Relaxed surfaces of Ni2SiP (Pbca)

Miller indices refer to the conventional cell with roughly a = 4.9 Å, b = 13.5 Å, c = 5.9 Å. A slab's termination, or an adsorbate's site, needn't be the most stable one. Unless it was free, the lattice is the bulk crystal's, which may come from another functional.

A (010) slab (16 Ni, 8 P and 8 Si atoms), relaxed in r2SCAN:
32
Lattice="4.9442 0 0 0 5.8668 0 0 0 25.646" pbc="T T F"
P 1.622 3.193 6.926
P 4.094 5.607 6.926
Ni 2.447 1.142 7.21
Ni 4.919 1.791 7.21
Ni 0.06 4.099 8.484
Ni 2.533 4.701 8.484
Si 0.884 0.405 8.64
Si 3.356 2.528 8.64
Si 1.536 3.404 10.209
Si 4.008 5.397 10.209
Ni 2.397 1.188 10.348
Ni 4.87 1.745 10.348
Ni 0.052 4.097 11.831
Ni 2.524 4.703 11.831
P 0.889 0.345 11.892
P 3.361 2.588 11.892
Ni 0.052 1.164 13.815
Ni 2.524 1.77 13.815
P 0.889 3.279 13.754
P 3.361 5.521 13.754
Ni 2.397 4.122 15.298
Ni 4.87 4.679 15.298
Si 1.536 0.47 15.437
Si 4.008 2.463 15.437
Si 0.884 3.339 17.006
Si 3.356 5.462 17.006
Ni 0.06 1.165 17.162
Ni 2.533 1.768 17.162
Ni 2.447 4.076 18.436
Ni 4.919 4.725 18.436
P 1.622 0.259 18.72
P 4.094 2.674 18.72

A (010) slab with Cl added as an adsorbate (1 Cl, 32 Ni, 16 P and 16 Si atoms), relaxed in r2SCAN with the first 40 atoms held:
65
Lattice="4.9442 5.8668 0 -4.9442 5.8668 0 0 0 25.646" pbc="T T F"
P 1.622 3.193 5.676
P -0.85 5.607 5.676
P 4.094 5.607 5.676
P 1.622 9.06 5.676
Ni -0.025 1.791 5.96
Ni -2.497 7.009 5.96
Ni 2.447 7.009 5.96
Ni -0.025 7.658 5.96
Ni 0.06 4.099 7.234
Ni -2.412 4.701 7.234
Ni 2.533 4.701 7.234
Ni 0.06 9.966 7.234
Si -1.588 2.528 7.39
Si -4.06 6.272 7.39
Si 0.884 6.272 7.39
Si -1.588 8.395 7.39
Si 1.536 3.404 8.959
Si -0.936 5.397 8.959
Si 4.008 5.397 8.959
Si 1.536 9.271 8.959
Ni -0.075 1.745 9.098
Ni -2.547 7.055 9.098
Ni 2.397 7.055 9.098
Ni -0.075 7.612 9.098
P -1.583 2.588 10.642
Ni 0.052 4.097 10.581
Ni -2.42 4.703 10.581
Ni 2.524 4.703 10.581
P -4.055 6.212 10.642
P 0.889 6.212 10.642
P -1.583 8.455 10.642
Ni 0.052 9.964 10.581
P 0.889 3.279 12.504
P -1.583 5.521 12.504
P 3.361 5.521 12.504
P 0.889 9.146 12.504
Ni 0.052 1.164 12.565
Ni 0.052 7.031 12.565
Ni -2.42 7.637 12.565
Ni 2.524 7.637 12.565
Ni -2.54 4.129 14.017
Ni -0.074 4.667 14.048
Ni 2.398 4.121 14.056
Ni -0.077 10.54 14.086
Si -0.95 2.447 14.191
Si -3.409 6.349 14.196
Si 1.527 6.347 14.19
Si -0.944 8.317 14.198
Si 0.865 3.319 15.745
Si 3.331 5.472 15.747
Si 0.966 9.209 15.721
Si -1.586 5.431 15.757
Ni 0.054 1.145 15.916
Ni 0.054 7.041 15.937
Ni 2.543 7.624 15.94
Ni -2.428 7.593 15.97
Ni -0.028 10.558 17.142
Ni -2.49 4.066 17.223
Ni 2.422 4.076 17.167
Ni -0.029 4.711 17.183
P -0.889 8.539 17.388
P -0.835 2.661 17.501
P -3.342 6.093 17.493
P 1.623 6.114 17.475
Cl -0.647 7.944 19.35

A (010) slab with Cl added as an adsorbate (1 Cl, 32 Ni, 16 P and 16 Si atoms), relaxed in r2SCAN with the first 40 atoms held:
65
Lattice="4.9442 5.8668 0 -4.9442 5.8668 0 0 0 25.646" pbc="T T F"
P 1.622 3.193 5.676
P -0.85 5.607 5.676
P 4.094 5.607 5.676
P 1.622 9.06 5.676
Ni -0.025 1.791 5.96
Ni -2.497 7.009 5.96
Ni 2.447 7.009 5.96
Ni -0.025 7.658 5.96
Ni 0.06 4.099 7.234
Ni -2.412 4.701 7.234
Ni 2.533 4.701 7.234
Ni 0.06 9.966 7.234
Si -1.588 2.528 7.39
Si -4.06 6.272 7.39
Si 0.884 6.272 7.39
Si -1.588 8.395 7.39
Si 1.536 3.404 8.959
Si -0.936 5.397 8.959
Si 4.008 5.397 8.959
Si 1.536 9.271 8.959
Ni -0.075 1.745 9.098
Ni -2.547 7.055 9.098
Ni 2.397 7.055 9.098
Ni -0.075 7.612 9.098
P -1.583 2.588 10.642
Ni 0.052 4.097 10.581
Ni -2.42 4.703 10.581
Ni 2.524 4.703 10.581
P -4.055 6.212 10.642
P 0.889 6.212 10.642
P -1.583 8.455 10.642
Ni 0.052 9.964 10.581
P 0.889 3.279 12.504
P -1.583 5.521 12.504
P 3.361 5.521 12.504
P 0.889 9.146 12.504
Ni 0.052 1.164 12.565
Ni 0.052 7.031 12.565
Ni -2.42 7.637 12.565
Ni 2.524 7.637 12.565
Ni -0.076 4.685 14.031
Ni -0.083 10.55 14.044
Ni -2.539 4.115 14.069
Ni 2.389 4.121 14.051
Si -0.893 2.489 14.167
Si -3.4 6.33 14.193
Si 1.531 6.315 14.155
Si -0.949 8.333 14.178
Si 0.849 9.238 15.744
Si 0.915 3.397 15.789
Si -1.529 5.431 15.79
Si 3.334 5.446 15.781
Ni 2.505 7.683 15.772
Ni 0.059 1.182 15.914
Ni 0.06 7.035 15.893
Ni -2.4 7.637 15.916
Ni -2.519 4.072 17.18
Ni -0.02 10.612 17.202
Ni 2.436 4.131 17.349
P -0.946 2.617 17.368
Ni 0.003 4.713 17.353
P 1.642 6.269 17.4
P -3.307 6.144 17.458
P -0.845 8.55 17.475
Cl 1.173 3.866 19.23

A (010) slab with OH added as an adsorbate (1 H, 32 Ni, 1 O, 16 P and 16 Si atoms), relaxed in r2SCAN with the first 40 atoms held:
66
Lattice="4.9442 5.8668 0 -4.9442 5.8668 0 0 0 25.646" pbc="T T F"
P 1.622 3.193 5.676
P -0.85 5.607 5.676
P 4.094 5.607 5.676
P 1.622 9.06 5.676
Ni -0.025 1.791 5.96
Ni -2.497 7.009 5.96
Ni 2.447 7.009 5.96
Ni -0.025 7.658 5.96
Ni 0.06 4.099 7.234
Ni -2.412 4.701 7.234
Ni 2.533 4.701 7.234
Ni 0.06 9.966 7.234
Si -1.588 2.528 7.39
Si -4.06 6.272 7.39
Si 0.884 6.272 7.39
Si -1.588 8.395 7.39
Si 1.536 3.404 8.959
Si -0.936 5.397 8.959
Si 4.008 5.397 8.959
Si 1.536 9.271 8.959
Ni -0.075 1.745 9.098
Ni -2.547 7.055 9.098
Ni 2.397 7.055 9.098
Ni -0.075 7.612 9.098
P -1.583 2.588 10.642
Ni 0.052 4.097 10.581
Ni -2.42 4.703 10.581
Ni 2.524 4.703 10.581
P -4.055 6.212 10.642
P 0.889 6.212 10.642
P -1.583 8.455 10.642
Ni 0.052 9.964 10.581
P 0.889 3.279 12.504
P -1.583 5.521 12.504
P 3.361 5.521 12.504
P 0.889 9.146 12.504
Ni 0.052 1.164 12.565
Ni 0.052 7.031 12.565
Ni -2.42 7.637 12.565
Ni 2.524 7.637 12.565
Ni 2.402 4.127 14.019
Ni -2.546 4.12 14.065
Ni -0.077 4.672 14.088
Ni -0.073 10.538 14.05
Si -0.945 2.454 14.189
Si -3.406 6.344 14.183
Si 1.535 6.348 14.195
Si -0.95 8.316 14.192
Si 0.958 3.334 15.726
Si 0.871 9.186 15.745
Si 3.355 5.435 15.751
Si -1.612 5.478 15.752
Ni 0.05 1.17 15.901
Ni 0.058 7.019 15.914
Ni -2.403 7.624 15.944
Ni 2.523 7.6 15.974
Ni -0.024 4.702 17.128
Ni -2.514 4.075 17.174
Ni 2.455 4.068 17.215
Ni -0.032 10.577 17.177
P -0.873 2.669 17.385
P -3.33 6.112 17.48
P 1.607 6.098 17.495
P -0.838 8.529 17.499
H 0.018 1.412 18.934
O -0.615 2.153 18.892

A (010) slab (32 Ni, 16 P and 16 Si atoms), relaxed in HSE06+D4 with the first 40 atoms held:
64
Lattice="4.9442 5.8668 0 -4.9442 5.8668 0 0 0 25.646" pbc="T T F"
P 1.622 3.193 5.676
P -0.85 5.607 5.676
P 4.094 5.607 5.676
P 1.622 9.06 5.676
Ni -0.025 1.791 5.96
Ni -2.497 7.009 5.96
Ni 2.447 7.009 5.96
Ni -0.025 7.658 5.96
Ni 0.06 4.099 7.234
Ni -2.412 4.701 7.234
Ni 2.533 4.701 7.234
Ni 0.06 9.966 7.234
Si -1.588 2.528 7.39
Si -4.06 6.272 7.39
Si 0.884 6.272 7.39
Si -1.588 8.395 7.39
Si 1.536 3.404 8.959
Si -0.936 5.397 8.959
Si 4.008 5.397 8.959
Si 1.536 9.271 8.959
Ni -0.075 1.745 9.098
Ni -2.547 7.055 9.098
Ni 2.397 7.055 9.098
Ni -0.075 7.612 9.098
P -1.583 2.588 10.642
Ni 0.052 4.097 10.581
Ni -2.42 4.703 10.581
Ni 2.524 4.703 10.581
P -4.055 6.212 10.642
P 0.889 6.212 10.642
P -1.583 8.455 10.642
Ni 0.052 9.964 10.581
P 0.889 3.279 12.504
P -1.583 5.521 12.504
P 3.361 5.521 12.504
P 0.889 9.146 12.504
Ni 0.052 1.164 12.565
Ni 0.052 7.031 12.565
Ni -2.42 7.637 12.565
Ni 2.524 7.637 12.565
Ni -2.544 4.106 14.002
Ni 2.401 4.106 14.002
Ni -0.071 4.694 14.002
Ni -0.071 10.561 14.002
Si -0.915 2.499 14.107
Si -3.387 6.301 14.107
Si 1.558 6.301 14.107
Si -0.915 8.366 14.107
Ni 0.066 1.149 15.747
Si 0.892 3.334 15.673
Si -1.58 5.466 15.673
Si 3.364 5.466 15.673
Ni 0.066 7.016 15.747
Ni -2.406 7.651 15.747
Ni 2.539 7.651 15.747
Si 0.892 9.201 15.673
Ni -2.48 4.064 17.065
Ni 2.464 4.064 17.065
Ni -0.008 4.736 17.065
Ni -0.008 10.603 17.065
P -0.839 2.651 17.284
P -3.311 6.149 17.284
P 1.633 6.149 17.284
P -0.839 8.518 17.284

A (010) slab with Cl added as an adsorbate (1 Cl, 32 Ni, 16 P and 16 Si atoms), relaxed in HSE06+D4 with the first 40 atoms held:
65
Lattice="4.9442 5.8668 0 -4.9442 5.8668 0 0 0 25.646" pbc="T T F"
P 1.622 3.193 5.676
P -0.85 5.607 5.676
P 4.094 5.607 5.676
P 1.622 9.06 5.676
Ni -0.025 1.791 5.96
Ni -2.497 7.009 5.96
Ni 2.447 7.009 5.96
Ni -0.025 7.658 5.96
Ni 0.06 4.099 7.234
Ni -2.412 4.701 7.234
Ni 2.533 4.701 7.234
Ni 0.06 9.966 7.234
Si -1.588 2.528 7.39
Si -4.06 6.272 7.39
Si 0.884 6.272 7.39
Si -1.588 8.395 7.39
Si 1.536 3.404 8.959
Si -0.936 5.397 8.959
Si 4.008 5.397 8.959
Si 1.536 9.271 8.959
Ni -0.075 1.745 9.098
Ni -2.547 7.055 9.098
Ni 2.397 7.055 9.098
Ni -0.075 7.612 9.098
P -1.583 2.588 10.642
Ni 0.052 4.097 10.581
Ni -2.42 4.703 10.581
Ni 2.524 4.703 10.581
P -4.055 6.212 10.642
P 0.889 6.212 10.642
P -1.583 8.455 10.642
Ni 0.052 9.964 10.581
P 0.889 3.279 12.504
P -1.583 5.521 12.504
P 3.361 5.521 12.504
P 0.889 9.146 12.504
Ni 0.052 1.164 12.565
Ni 0.052 7.031 12.565
Ni -2.42 7.637 12.565
Ni 2.524 7.637 12.565
Ni -2.533 4.114 13.977
Ni 2.403 4.107 14.022
Ni -0.068 4.688 14.006
Ni -0.073 10.556 14.047
Si -0.923 2.482 14.112
Si -3.387 6.322 14.125
Si 1.55 6.319 14.114
Si -0.921 8.354 14.115
Si 0.977 9.206 15.646
Si 0.874 3.32 15.669
Si -1.576 5.441 15.676
Si 3.347 5.487 15.668
Ni 0.072 1.139 15.772
Ni 0.067 7.029 15.778
Ni -2.414 7.616 15.828
Ni 2.56 7.648 15.788
Ni -0.006 10.577 17.024
Ni -2.468 4.062 17.111
Ni 2.44 4.075 17.058
Ni -0.01 4.733 17.067
P -0.866 8.546 17.197
P -0.811 2.654 17.333
P -3.322 6.115 17.32
P 1.643 6.137 17.293
Cl -0.6 7.914 19.123

A (010) slab with OH added as an adsorbate (1 H, 32 Ni, 1 O, 16 P and 16 Si atoms), relaxed in HSE06+D4 with the first 40 atoms held:
66
Lattice="4.9442 5.8668 0 -4.9442 5.8668 0 0 0 25.646" pbc="T T F"
P 1.622 3.193 5.676
P -0.85 5.607 5.676
P 4.094 5.607 5.676
P 1.622 9.06 5.676
Ni -0.025 1.791 5.96
Ni -2.497 7.009 5.96
Ni 2.447 7.009 5.96
Ni -0.025 7.658 5.96
Ni 0.06 4.099 7.234
Ni -2.412 4.701 7.234
Ni 2.533 4.701 7.234
Ni 0.06 9.966 7.234
Si -1.588 2.528 7.39
Si -4.06 6.272 7.39
Si 0.884 6.272 7.39
Si -1.588 8.395 7.39
Si 1.536 3.404 8.959
Si -0.936 5.397 8.959
Si 4.008 5.397 8.959
Si 1.536 9.271 8.959
Ni -0.075 1.745 9.098
Ni -2.547 7.055 9.098
Ni 2.397 7.055 9.098
Ni -0.075 7.612 9.098
P -1.583 2.588 10.642
Ni 0.052 4.097 10.581
Ni -2.42 4.703 10.581
Ni 2.524 4.703 10.581
P -4.055 6.212 10.642
P 0.889 6.212 10.642
P -1.583 8.455 10.642
Ni 0.052 9.964 10.581
P 0.889 3.279 12.504
P -1.583 5.521 12.504
P 3.361 5.521 12.504
P 0.889 9.146 12.504
Ni 0.052 1.164 12.565
Ni 0.052 7.031 12.565
Ni -2.42 7.637 12.565
Ni 2.524 7.637 12.565
Ni -2.543 4.106 14.027
Ni 2.409 4.113 13.979
Ni -0.074 4.688 14.046
Ni -0.068 10.556 14.005
Si -0.925 2.491 14.109
Si -3.384 6.314 14.108
Si 1.556 6.322 14.125
Si -0.924 8.352 14.113
Si 0.963 3.333 15.649
Ni 0.058 1.16 15.746
Si 3.364 5.444 15.67
Si -1.599 5.49 15.675
Si 0.879 9.188 15.67
Ni 0.072 7.012 15.767
Ni -2.391 7.646 15.791
Ni 2.533 7.622 15.834
Ni -0.006 4.72 17.016
Ni -2.499 4.072 17.07
Ni 2.474 4.062 17.102
Ni -0.017 10.596 17.062
P -0.854 2.672 17.208
P -3.316 6.134 17.293
P 1.624 6.118 17.321
P -0.818 8.518 17.331
H 0.103 1.449 18.738
O -0.574 2.146 18.701
